Relaxed structures from a DFT study of interstitial H in amorphous In-Ga-Zn oxide (In:Ga:Zn = 3:2:1)

They can include metastable forms and reference structures, such as a clean host or a free molecule. Learned potentials proposed many of the starting structures, and made any amorphous part.

A periodic cell (Ga24HIn36O102Zn12, charge -1), relaxed in HSE06:
175
Lattice="12.9798 0 0 0 12.9798 0 0 0 12.9798" pbc="T T T"
O 2.352 3.323 0.018
In 1.556 10.916 0.012
O 1.873 6.776 0.077
O 3.627 11.227 0.153
O 4.492 5.002 0.295
Ga 10.043 1.146 0.533
In 8.082 3.362 0.502
In 8.251 7.577 0.483
O 0.435 9.262 0.593
O 8.199 1.2 0.739
In 10.94 5.047 0.677
In 4.553 2.967 0.757
O 4.317 8.597 0.886
Zn 3.985 0.012 1.108
Ga 0.937 3.747 1.134
O 8.92 5.454 1.073
O 11.172 12.83 1.123
O 10.202 2.903 1.2
O 12.056 6.791 1.184
In 9.929 10.851 1.248
Ga 5.714 5.802 1.538
In 0.21 0.392 1.617
Zn 2.87 7.491 1.599
Ga 4.66 10.18 1.717
O 9.45 8.674 1.771
O 0.846 11.429 1.906
O 6.734 4.152 2.027
O 2.393 0.517 2.146
O 5.405 1.529 2.112
O 0.119 2.376 2.062
O 5.305 11.905 2.098
In 7.049 0.209 2.204
O 8.267 11.536 2.29
O 1.532 4.918 2.476
O 4.246 6.339 2.61
O 3.929 3.479 2.746
O 6.918 6.8 2.668
In 0.022 9.513 2.681
O 11.483 4.806 2.876
O 11.17 10.528 2.852
In 0.033 6.294 3.03
O 1.516 7.883 2.967
O 3.219 10.371 2.98
In 11.355 2.797 3.139
In 8.197 5.206 3.237
O 5.89 9.634 3.203
Ga 3.185 5.016 3.358
Ga 10.043 8.139 3.469
Ga 1.757 11.851 3.548
In 3.371 1.657 3.553
Zn 6.142 2.847 3.552
O 10.455 1.032 3.723
O 11.884 8.002 3.84
O 0.087 0.019 3.984
In 5.641 7.732 3.983
In 7.762 10.492 4.005
O 7.479 1.325 4.084
O 9.52 6.474 4.206
In 4.646 11.342 4.214
In 11.025 11.997 4.302
O 9.318 3.652 4.383
O 0.936 10.395 4.41
In 2.477 9.023 4.64
O 3.055 12.744 4.616
Ga 9.127 1.773 4.713
O 9.05 9.087 4.7
H 9.228 11.877 4.75
Zn 10.911 5.205 4.844
O 6.667 4.323 4.884
O 3.862 7.535 4.904
O 6.464 11.844 4.907
O 4.891 1.89 4.997
O 1.936 2.365 5.007
Ga 0.431 1.324 5.228
O 3.165 4.849 5.205
O 12.913 5.641 5.164
O 12.205 2.719 5.309
Zn 12.662 7.589 5.699
O 6.492 8.329 5.776
O 3.897 10.252 5.808
In 6.398 0.582 6.01
In 1.195 4.152 6.02
Zn 8.378 7.841 6.096
In 5.026 3.694 6.178
O 11.367 11.276 6.226
Zn 3.071 1.087 6.332
O 1.476 8.025 6.256
In 8.293 4.13 6.367
O 9.447 1.854 6.545
In 3.405 6.578 6.629
O 10.478 4.733 6.774
O 1.043 0.591 6.873
O 7.966 6.117 6.935
O 11.119 7.761 6.857
O 6.69 2.399 6.962
O 4.51 0.001 7.249
Ga 4.264 11.154 7.341
O 7.818 12.579 7.335
O 3.638 2.721 7.414
In 11.282 2.827 7.366
Ga 5.755 8.695 7.385
O 5.078 5.324 7.566
O 8.605 9.305 7.639
In 10.699 9.736 7.605
In 12.626 12.162 7.573
O 2.059 5.378 7.65
Zn 1.534 9.262 7.683
O 0.389 3.128 7.817
Ga 10.844 6.231 7.843
Ga 9.509 0.286 7.892
O 4.033 8.156 7.87
O 5.911 10.472 7.896
O 11.353 0.802 8.107
O 12.82 10.175 8.246
Ga 7.796 10.95 8.235
Ga 6.71 5.908 8.315
O 2.746 10.702 8.301
O 7.992 3.961 8.498
Ga 7.247 2.282 8.724
O 9.805 11.528 8.651
Ga 0.894 1.664 8.825
O 6.543 7.739 8.754
Zn 4.297 1.061 8.943
In 3.016 3.991 8.942
O 12.163 5.824 9.033
Zn 0.982 6.366 9.03
O 9.637 6.63 9.205
O 8.713 1.268 9.3
O 1.553 8.16 9.384
O 0.74 12.784 9.388
O 10.762 3.365 9.508
O 2.595 1.924 9.613
In 8.321 8.32 9.643
O 10.689 9.014 9.727
Ga 2.18 11.663 9.74
O 5.894 1.692 9.752
In 3.554 8.397 9.871
O 7.824 10.355 10.071
In 9.06 4.844 10.163
O 7.123 5.686 10.167
O 1.45 4.909 10.35
In 12.826 9.506 10.272
O 3.698 12.48 10.312
Ga 9.798 2.113 10.495
O 0.182 2.11 10.596
O 4.073 4.26 10.636
Zn 10.045 10.848 10.554
In 12.417 4.252 10.652
Ga 10.732 7.261 10.78
O 4.732 9.631 11.015
O 1.666 10.418 10.981
O 11.883 11.185 11.135
In 12.382 0.161 11.159
O 4.288 7.013 11.246
O 12.434 7.751 11.331
O 8.801 3.284 11.496
In 5.756 5.06 11.497
O 10.728 5.464 11.469
Ga 4.57 11.395 11.518
Zn 5.954 1.253 11.618
O 9.1 7.782 11.56
O 10.583 1.034 11.703
In 2.227 1.699 11.671
In 2.787 5.345 11.936
Ga 7.44 10.762 11.868
O 6.209 12.165 11.886
Ga 5.303 8.24 12.33
O 9.182 11.08 12.341
O 6.256 3.106 12.412
O 1.015 0.123 12.534
O 4.11 1.244 12.53
O 12.701 4.248 12.836
O 6.854 9.254 12.755
O 6.417 6.654 12.947
Ga 0.214 7.543 12.977
